Relaxed point defects in CaLu2O4 (Pnma)

Each is one defect in a periodic cell, named by the atoms that it adds and removes. Nearby atoms may have rearranged, and its site needn't be the most stable one. Unless it was free, the lattice is the bulk crystal's, which may come from another functional.

One interstitial Zn atom (Ca12Lu24O48Zn, charge +2), loosely relaxed in r2SCAN:
85
Lattice="9.6922 0 0 0 9.8563 0 0 0 11.5486" pbc="T T T"
O 1.245 2.484 0.208
O 1.244 5.721 0.205
O 1.254 9.028 0.219
O 4.135 9.036 0.83
O 4.09 2.43 0.962
O 4.092 5.785 0.963
Lu 5.72 0.876 1.215
Lu 5.732 7.333 1.205
Lu 8.918 2.48 1.262
Lu 5.592 4.106 1.321
Lu 8.919 5.723 1.261
Lu 8.947 9.031 1.274
Ca 2.195 0.994 1.579
Ca 2.188 7.21 1.575
Ca 2.375 4.1 1.737
O 6.909 2.468 2.129
O 6.911 5.739 2.123
O 6.9 9.036 2.052
O 9.67 0.828 2.428
O 9.668 7.374 2.425
O 9.625 4.102 2.459
Zn 3.882 9.021 2.637
O 4.776 4.105 3.326
O 4.815 0.691 3.378
O 4.837 7.515 3.389
O 2.093 2.456 3.629
O 2.094 5.749 3.632
O 2.233 9.022 3.71
Ca 7.231 0.813 4.075
Ca 7.248 4.101 4.062
Ca 7.216 7.392 4.072
Lu 0.78 0.829 4.462
Lu 4.111 2.45 4.497
Lu 0.779 4.102 4.47
Lu 4.11 5.758 4.498
Lu 0.77 7.37 4.46
O 8.954 2.446 4.817
O 8.949 5.752 4.817
O 8.958 9.033 4.77
Lu 4.169 9.032 5.057
O 6.132 2.431 5.544
O 6.132 5.775 5.549
O 6.236 9.033 5.676
O 3.571 4.103 5.982
O 3.566 0.9 6.118
O 3.567 7.309 6.121
O 0.726 0.797 6.671
O 0.754 4.103 6.686
O 0.721 7.405 6.671
Lu 5.589 4.104 7.025
Lu 8.845 9.033 7.003
Lu 8.929 2.466 7.052
Lu 8.925 5.736 7.051
Lu 5.641 0.88 7.168
Lu 5.638 7.327 7.173
Ca 2.448 2.48 7.509
Ca 2.447 5.73 7.505
Ca 2.258 9.033 7.627
O 7.642 0.829 7.941
O 7.613 4.099 7.86
O 7.642 7.378 7.939
O 4.884 9.034 8.207
O 4.948 2.512 8.303
O 4.946 5.694 8.304
O 0.082 2.464 9.043
O 0.071 5.74 9.047
O 0.119 9.032 8.998
O 2.758 4.104 9.445
O 2.741 0.823 9.451
O 2.738 7.385 9.45
Ca 7.287 2.488 9.809
Ca 7.287 5.718 9.806
Ca 7.323 9.034 9.833
Lu 0.688 0.819 10.235
Lu 0.721 4.104 10.244
Lu 0.686 7.387 10.232
Lu 4.068 9.032 10.179
Lu 4.047 2.473 10.269
Lu 4.045 5.736 10.27
O 5.598 0.824 10.588
O 5.596 7.385 10.582
O 5.565 4.107 10.669
O 8.369 0.82 11.315
O 8.389 4.101 11.301
O 8.361 7.385 11.317

One interstitial Zn atom (Ca12Lu24O48Zn), loosely relaxed in r2SCAN:
85
Lattice="9.6922 0 0 0 9.8563 0 0 0 11.5486" pbc="T T T"
Zn 6.994 8.069 0.027
O 1.321 2.508 0.181
O 1.246 5.77 0.158
O 1.176 9.001 0.228
O 4.072 2.401 0.975
O 3.909 5.614 0.983
O 4.007 8.953 0.974
Lu 8.948 2.515 1.225
Lu 8.867 5.748 1.18
Lu 5.718 0.626 1.332
Lu 5.564 3.967 1.321
Lu 8.937 9.189 1.423
Lu 5.215 7.169 1.524
Ca 2.126 7.392 1.637
Ca 2.303 4.082 1.707
Ca 2.476 0.827 1.767
O 6.842 5.751 2.02
O 6.928 2.438 2.086
O 0.075 0.948 2.428
O 9.629 4.169 2.398
O 9.58 7.393 2.386
O 7.061 9.257 2.587
O 4.65 0.829 3.277
O 4.81 4.159 3.368
O 4.833 7.394 3.53
O 2.082 2.541 3.698
O 2.061 5.794 3.694
O 2.061 9.047 3.675
Ca 7.167 4.206 4.072
Ca 7.199 7.523 4.08
Ca 7.227 0.939 4.166
Lu 0.722 4.15 4.437
Lu 0.737 7.42 4.437
Lu 0.798 0.881 4.467
Lu 4.099 2.49 4.504
Lu 4.047 5.742 4.615
Lu 4.07 9.078 4.568
O 8.926 2.51 4.822
O 8.902 5.796 4.814
O 8.972 9.099 4.788
O 6.094 2.512 5.561
O 6.114 5.743 5.6
O 6.11 9.078 5.599
O 3.558 0.842 6.061
O 3.569 4.111 6.077
O 3.566 7.431 6.113
O 0.752 4.131 6.625
O 0.745 7.45 6.63
O 0.763 0.852 6.662
Lu 8.924 5.784 7.037
Lu 8.946 9.067 6.954
Lu 5.558 0.86 7.055
Lu 8.948 2.516 7.051
Lu 5.579 4.111 7.089
Lu 5.599 7.399 7.075
Ca 2.421 2.498 7.516
Ca 2.397 5.767 7.516
Ca 2.39 9.061 7.54
O 7.64 0.899 7.764
O 7.667 7.429 7.822
O 7.642 4.139 7.915
O 4.983 2.471 8.324
O 4.989 5.75 8.327
O 5.216 9.058 8.386
O 0.384 5.751 8.862
O 0.213 2.446 8.985
O 0.113 9.101 8.989
O 2.762 4.04 9.387
O 2.825 7.426 9.41
O 2.822 0.721 9.457
Ca 7.404 9.36 9.486
Ca 7.106 5.678 9.72
Ca 7.217 2.54 9.857
Lu 0.722 4.12 10.206
Lu 0.752 7.41 10.163
Lu 0.784 0.834 10.296
Lu 4.029 2.403 10.305
Lu 3.956 5.661 10.273
Lu 4.186 8.987 10.277
O 5.601 0.889 10.647
O 5.531 4.066 10.667
O 5.487 7.125 10.696
O 8.462 7.043 10.946
O 8.399 4.076 11.227
O 8.469 0.919 11.267

One interstitial Zn atom (Ca12Lu24O48Zn, charge -2, atomic moments summing to 1.2 μB), relaxed in r2SCAN:
85
Lattice="9.6922 0 0 0 9.8563 0 0 0 11.5486" pbc="T T T"
O 1.261 9.052 0.032
O 1.233 2.495 0.154
O 1.226 5.734 0.162
O 4.14 9.043 0.804
O 4.061 2.48 0.918
O 4.071 5.741 0.913
Lu 8.89 2.477 1.172
Lu 8.893 5.738 1.182
Ca 2.47 7.336 1.176
Lu 5.625 0.812 1.306
Ca 2.421 0.939 1.293
Lu 5.559 4.107 1.298
Lu 5.647 7.408 1.312
Lu 9.09 9.031 1.348
Ca 2.307 4.132 1.779
O 6.949 9.051 1.947
O 6.883 2.512 2.005
O 6.877 5.695 1.993
O 9.629 4.105 2.375
O 9.288 0.937 2.53
O 9.207 7.279 2.566
Zn 2.119 8.99 3.045
O 4.788 4.112 3.341
O 5.002 0.828 3.414
O 5.024 7.39 3.419
O 2.064 2.536 3.697
O 2.055 5.64 3.74
Ca 7.284 0.843 3.997
Ca 7.173 4.107 4.042
Ca 7.282 7.372 4.014
Lu 0.717 0.852 4.433
Lu 0.701 7.321 4.429
Lu 4.094 2.444 4.509
Lu 0.691 4.087 4.451
Lu 4.092 5.78 4.509
Lu 4.202 9.036 4.596
O 8.862 2.506 4.827
O 8.861 5.675 4.833
O 8.856 9.042 4.808
O 2.004 9.017 5.029
O 6.173 2.499 5.574
O 6.176 5.717 5.579
O 6.222 9.035 5.642
O 3.689 0.937 6.128
O 3.607 4.105 6.069
O 3.695 7.271 6.142
O 0.685 0.904 6.683
O 0.75 4.1 6.652
O 0.673 7.303 6.681
Lu 8.885 2.477 7.024
Lu 5.602 4.107 7.049
Lu 8.88 5.726 7.025
Lu 8.847 9.031 6.984
Lu 5.648 0.842 7.073
Lu 5.652 7.374 7.076
Ca 2.314 9.033 7.236
Ca 2.399 2.47 7.471
Ca 2.387 5.733 7.467
O 7.673 0.833 7.928
O 7.632 4.102 7.925
O 7.676 7.377 7.932
O 5.117 2.477 8.347
O 5.149 9.035 8.326
O 5.136 5.74 8.352
O 0.176 9.039 8.9
O 0.178 2.507 8.96
O 0.184 5.714 8.957
O 2.803 0.862 9.445
O 2.815 4.114 9.386
O 2.804 7.358 9.479
Ca 7.254 2.478 9.772
Ca 7.261 5.739 9.775
Ca 7.273 9.043 9.85
Lu 0.693 0.822 10.121
Lu 0.683 7.401 10.118
Lu 4.105 2.48 10.228
Lu 0.76 4.109 10.215
Lu 4.121 5.738 10.221
Lu 4.093 9.045 10.156
O 5.616 0.853 10.638
O 5.6 4.103 10.649
O 5.624 7.371 10.642
O 8.456 0.823 11.223
O 8.41 4.112 11.184
O 8.46 7.404 11.234

One interstitial Zn atom (Ca12Lu24O48Zn, charge -4), relaxed in r2SCAN:
85
Lattice="9.6922 0 0 0 9.8563 0 0 0 11.5486" pbc="T T T"
O 1.052 5.956 0.22
O 1.249 9.12 0.189
O 1.239 2.383 0.252
O 4.079 9.245 1.015
O 4.161 2.356 1.061
Zn 3.752 5.827 1.117
Lu 5.739 4.074 1.242
Lu 5.696 7.437 1.189
Lu 5.675 0.826 1.314
Lu 8.958 2.492 1.287
Lu 8.917 5.784 1.299
Lu 8.928 9.085 1.279
Ca 2.438 0.827 1.709
Ca 2.158 7.691 1.735
Ca 2.288 3.79 1.801
O 7.03 2.443 2.217
O 7.016 9.118 2.207
O 6.994 5.741 2.294
O 0.018 0.842 2.485
O 0.008 4.134 2.493
O 9.602 7.45 2.538
O 4.997 7.53 3.35
O 4.891 0.829 3.388
O 5.03 3.974 3.395
O 2.102 9.066 3.743
O 2.109 2.469 3.771
Ca 7.244 7.41 4.007
Ca 7.234 0.845 4.096
Ca 7.236 4.127 4.064
Lu 4.181 5.75 4.191
O 2.038 5.789 4.286
Lu 0.787 0.849 4.515
Lu 4.17 2.46 4.549
Lu 0.739 4.134 4.545
Lu 4.16 9.05 4.532
Lu 0.733 7.432 4.562
O 8.953 2.452 4.893
O 8.918 5.782 4.901
O 8.947 9.112 4.889
O 6.122 5.777 5.518
O 6.18 2.444 5.617
O 6.19 9.099 5.607
O 3.598 0.83 6.048
O 3.637 4.092 5.972
O 3.63 7.475 6.023
O 0.712 4.132 6.715
O 0.774 0.845 6.75
O 0.721 7.448 6.759
Lu 5.583 4.127 7.031
Lu 5.605 7.429 7.017
Lu 5.586 0.852 7.126
Lu 8.944 2.495 7.125
Lu 8.892 5.774 7.142
Lu 8.898 9.081 7.094
Ca 2.46 5.754 7.205
Ca 2.51 2.502 7.495
Ca 2.528 9.05 7.517
O 7.627 4.102 7.85
O 7.625 0.872 7.935
O 7.635 7.453 7.857
O 4.888 2.499 8.26
O 5.197 5.787 8.278
O 4.878 9.055 8.257
O 2.716 4.222 8.931
O 0.094 2.578 9.129
O 9.663 9.095 9.114
O 9.666 5.754 9.154
O 2.705 7.435 9.251
O 2.751 0.868 9.473
Ca 7.262 9.099 9.839
Ca 7.319 2.508 9.854
Ca 7.231 5.775 9.891
Lu 4.058 5.818 10.085
Lu 0.725 0.884 10.25
Lu 0.739 7.432 10.233
Lu 4.044 2.603 10.339
Lu 1.006 4.214 10.332
Lu 4.03 9.015 10.35
O 5.679 7.59 10.505
O 5.595 0.859 10.628
O 5.719 3.97 10.56
O 8.38 0.865 11.351
O 8.388 4.116 11.415
O 3.083 4.366 11.355
O 8.313 7.473 11.39

One interstitial Zn atom (Ca12Lu24O48Zn, charge -3, atomic moments summing to 0.6 μB), relaxed in r2SCAN:
85
Lattice="9.6922 0 0 0 9.8563 0 0 0 11.5486" pbc="T T T"
O 1.257 9.119 0.221
O 1.231 2.379 0.262
O 1.109 5.939 0.294
Zn 3.646 5.843 1.047
O 4.085 9.212 1.031
O 4.126 2.344 1.087
Lu 5.658 0.832 1.318
Lu 8.931 2.495 1.255
Lu 5.609 4.067 1.322
Lu 8.912 5.784 1.287
Lu 5.632 7.447 1.256
Lu 8.915 9.087 1.264
Ca 2.418 0.826 1.706
Ca 2.213 3.812 1.806
Ca 2.139 7.685 1.794
O 6.977 2.477 2.145
O 6.925 5.756 2.181
O 6.974 9.091 2.153
O 9.653 0.852 2.481
O 9.621 4.124 2.506
O 9.556 7.458 2.537
O 4.903 0.83 3.408
O 4.975 7.522 3.385
O 5.04 3.992 3.452
O 2.09 9.082 3.746
O 2.099 2.473 3.763
Ca 7.242 7.419 4.022
Ca 7.218 0.847 4.104
Ca 7.257 4.127 4.061
O 2.017 5.801 4.076
Lu 4.166 5.752 4.261
Lu 0.757 0.857 4.501
Lu 0.742 4.144 4.537
Lu 4.155 2.455 4.561
Lu 0.726 7.435 4.554
Lu 4.145 9.06 4.554
O 8.939 2.471 4.887
O 8.916 5.789 4.894
O 8.929 9.104 4.883
O 6.14 5.782 5.516
O 6.181 2.438 5.622
O 6.186 9.1 5.609
O 3.624 4.121 5.97
O 3.623 7.444 6.021
O 3.608 0.835 6.075
O 0.771 0.846 6.727
O 0.724 4.143 6.699
O 0.735 7.444 6.736
Lu 5.599 4.124 7.019
Lu 5.62 7.43 7.015
Lu 5.597 0.852 7.145
Lu 8.947 2.498 7.12
Lu 8.909 5.78 7.136
Lu 8.916 9.081 7.096
Ca 2.445 5.759 7.264
Ca 2.49 2.5 7.505
Ca 2.513 9.047 7.531
O 7.641 4.112 7.865
O 7.649 7.452 7.871
O 7.643 0.867 7.951
O 4.944 2.513 8.294
O 5.234 5.782 8.268
O 4.912 9.043 8.282
O 2.756 4.212 8.938
O 0.164 2.569 9.093
O 0.049 5.764 9.134
O 0.052 9.073 9.093
O 2.746 7.415 9.259
O 2.777 0.862 9.493
Ca 7.305 2.521 9.847
Ca 7.275 9.077 9.835
Ca 7.291 5.772 9.867
Lu 4.081 5.791 10.037
Lu 0.735 0.878 10.248
Lu 4.055 2.597 10.34
Lu 1.004 4.202 10.332
Lu 0.777 7.426 10.269
Lu 4.051 9.011 10.351
O 5.588 0.856 10.645
O 5.734 4.033 10.621
O 5.696 7.54 10.557
O 8.385 0.861 11.317
O 8.493 4.134 11.337
O 8.386 7.459 11.342
O 3.104 4.351 11.357

One interstitial Zn atom (Ca12Lu24O48Zn, charge -1, atomic moments summing to 0.6 μB), loosely relaxed in r2SCAN:
85
Lattice="9.6922 0 0 0 9.8563 0 0 0 11.5486" pbc="T T T"
O 1.23 5.786 0.146
Zn 6.993 8.027 0.07
O 1.31 2.531 0.178
O 1.171 9.011 0.227
O 4.036 2.356 0.978
O 3.889 5.565 0.983
O 4.009 8.917 0.996
Lu 8.934 2.543 1.227
Lu 8.754 5.826 1.153
Lu 5.712 0.605 1.33
Lu 5.525 3.924 1.333
Lu 8.892 9.189 1.389
Lu 5.249 7.109 1.525
Ca 2.132 7.38 1.621
Ca 2.274 4.083 1.707
Ca 2.468 0.802 1.762
O 6.916 2.415 2.082
O 6.812 5.552 2.153
O 0.068 0.954 2.409
O 9.604 4.222 2.375
O 9.595 7.409 2.381
O 7.073 9.333 2.61
O 4.635 0.832 3.287
O 4.742 4.126 3.374
O 4.873 7.391 3.546
O 2.061 2.551 3.707
O 2.062 5.806 3.704
O 2.068 9.059 3.686
Ca 7.154 4.214 4.06
Ca 7.214 7.544 4.05
Ca 7.218 0.971 4.18
Lu 0.787 0.89 4.449
Lu 0.699 4.169 4.415
Lu 0.742 7.434 4.428
Lu 4.073 2.475 4.531
Lu 4.05 5.739 4.612
Lu 4.08 9.072 4.571
O 8.922 2.522 4.819
O 8.902 5.821 4.819
O 8.972 9.111 4.786
O 6.075 2.507 5.573
O 6.11 5.733 5.602
O 6.118 9.087 5.603
O 3.568 0.824 6.084
O 3.572 4.118 6.09
O 3.578 7.431 6.116
O 0.768 0.87 6.644
O 0.757 4.143 6.603
O 0.758 7.468 6.619
Lu 8.957 9.086 6.947
Lu 8.94 5.797 7.036
Lu 5.573 0.851 7.081
Lu 8.959 2.53 7.052
Lu 5.584 4.107 7.089
Lu 5.61 7.393 7.069
Ca 2.429 2.502 7.528
Ca 2.412 5.771 7.513
Ca 2.396 9.064 7.563
O 7.655 0.916 7.772
O 7.683 7.44 7.784
O 7.651 4.151 7.91
O 4.958 2.474 8.315
O 5 5.747 8.331
O 5.258 9.041 8.397
O 0.431 5.761 8.837
O 0.25 2.458 8.969
O 0.167 9.118 8.963
O 2.752 4.038 9.382
O 2.85 7.435 9.401
O 2.842 0.706 9.468
Ca 7.48 9.292 9.502
Ca 7.074 5.662 9.726
Ca 7.21 2.506 9.871
Lu 0.707 4.142 10.207
Lu 0.779 7.422 10.158
Lu 0.802 0.847 10.299
Lu 4.015 2.4 10.313
Lu 3.935 5.654 10.286
Lu 4.262 8.969 10.3
O 5.601 0.941 10.649
O 5.517 4.054 10.673
O 5.458 7.076 10.727
O 8.472 7.078 10.811
O 8.495 0.961 11.246
O 8.383 4.102 11.212

One interstitial Zn atom (Ca12Lu24O48Zn, charge +1, atomic moments summing to 0.7 μB), relaxed in r2SCAN:
85
Lattice="9.6922 0 0 0 9.8563 0 0 0 11.5486" pbc="T T T"
O 1.248 2.492 0.189
O 1.249 5.716 0.189
O 1.275 9.033 0.181
O 4.416 9.03 0.711
O 4.109 2.422 0.947
O 4.109 5.782 0.947
Lu 5.788 0.873 1.166
Lu 5.786 7.332 1.166
Lu 8.932 2.484 1.267
Lu 5.598 4.102 1.316
Lu 8.932 5.722 1.267
Lu 8.976 9.031 1.276
Ca 2.193 1.028 1.609
Ca 2.195 7.181 1.611
Ca 2.388 4.104 1.739
O 6.934 2.49 2.135
O 6.934 5.715 2.135
O 6.955 9.031 2.075
O 9.69 0.828 2.431
O 9.678 4.103 2.446
O 0 7.378 2.429
Zn 3.868 9.035 2.506
O 4.738 4.103 3.302
O 4.855 0.69 3.354
O 4.852 7.516 3.354
O 2.086 2.448 3.649
O 2.085 5.758 3.65
Ca 7.191 0.802 4.077
Ca 7.247 4.103 4.073
Ca 7.186 7.405 4.077
O 2.07 9.03 4.231
Lu 0.734 0.828 4.497
Lu 4.111 2.435 4.484
Lu 0.785 4.103 4.481
Lu 4.11 5.769 4.486
Lu 0.731 7.377 4.497
O 8.92 2.492 4.834
O 8.92 5.713 4.834
O 8.882 9.032 4.796
Lu 4.104 9.03 4.975
O 6.123 2.439 5.535
O 6.122 5.767 5.535
O 6.206 9.03 5.689
O 3.561 4.103 5.964
O 3.598 0.906 6.133
O 3.599 7.3 6.136
O 0.696 0.814 6.707
O 0.759 4.102 6.704
O 0.695 7.391 6.707
Lu 5.579 4.104 7.009
Lu 8.809 9.031 7.017
Lu 8.914 2.472 7.06
Lu 8.914 5.732 7.06
Lu 5.624 0.875 7.156
Lu 5.624 7.332 7.157
Ca 2.467 2.483 7.497
Ca 2.465 5.726 7.498
Ca 2.239 9.033 7.549
O 7.633 0.84 7.932
O 7.595 4.102 7.869
O 7.635 7.365 7.932
O 4.908 2.521 8.273
O 4.911 5.685 8.274
O 4.967 9.032 8.25
O 0.074 9.031 9.016
O 0.037 2.467 9.066
O 0.041 5.74 9.064
O 2.737 0.819 9.428
O 2.751 4.103 9.437
O 2.738 7.386 9.428
Ca 7.291 2.492 9.801
Ca 7.291 5.713 9.802
Ca 7.303 9.031 9.815
Lu 0.692 0.819 10.229
Lu 0.721 4.103 10.24
Lu 0.693 7.387 10.231
Lu 4.061 9.031 10.152
Lu 4.055 2.471 10.257
Lu 4.055 5.734 10.257
O 5.628 0.88 10.531
O 5.629 7.325 10.531
O 5.572 4.102 10.655
O 8.359 0.821 11.338
O 8.392 4.103 11.315
O 8.36 7.385 11.337
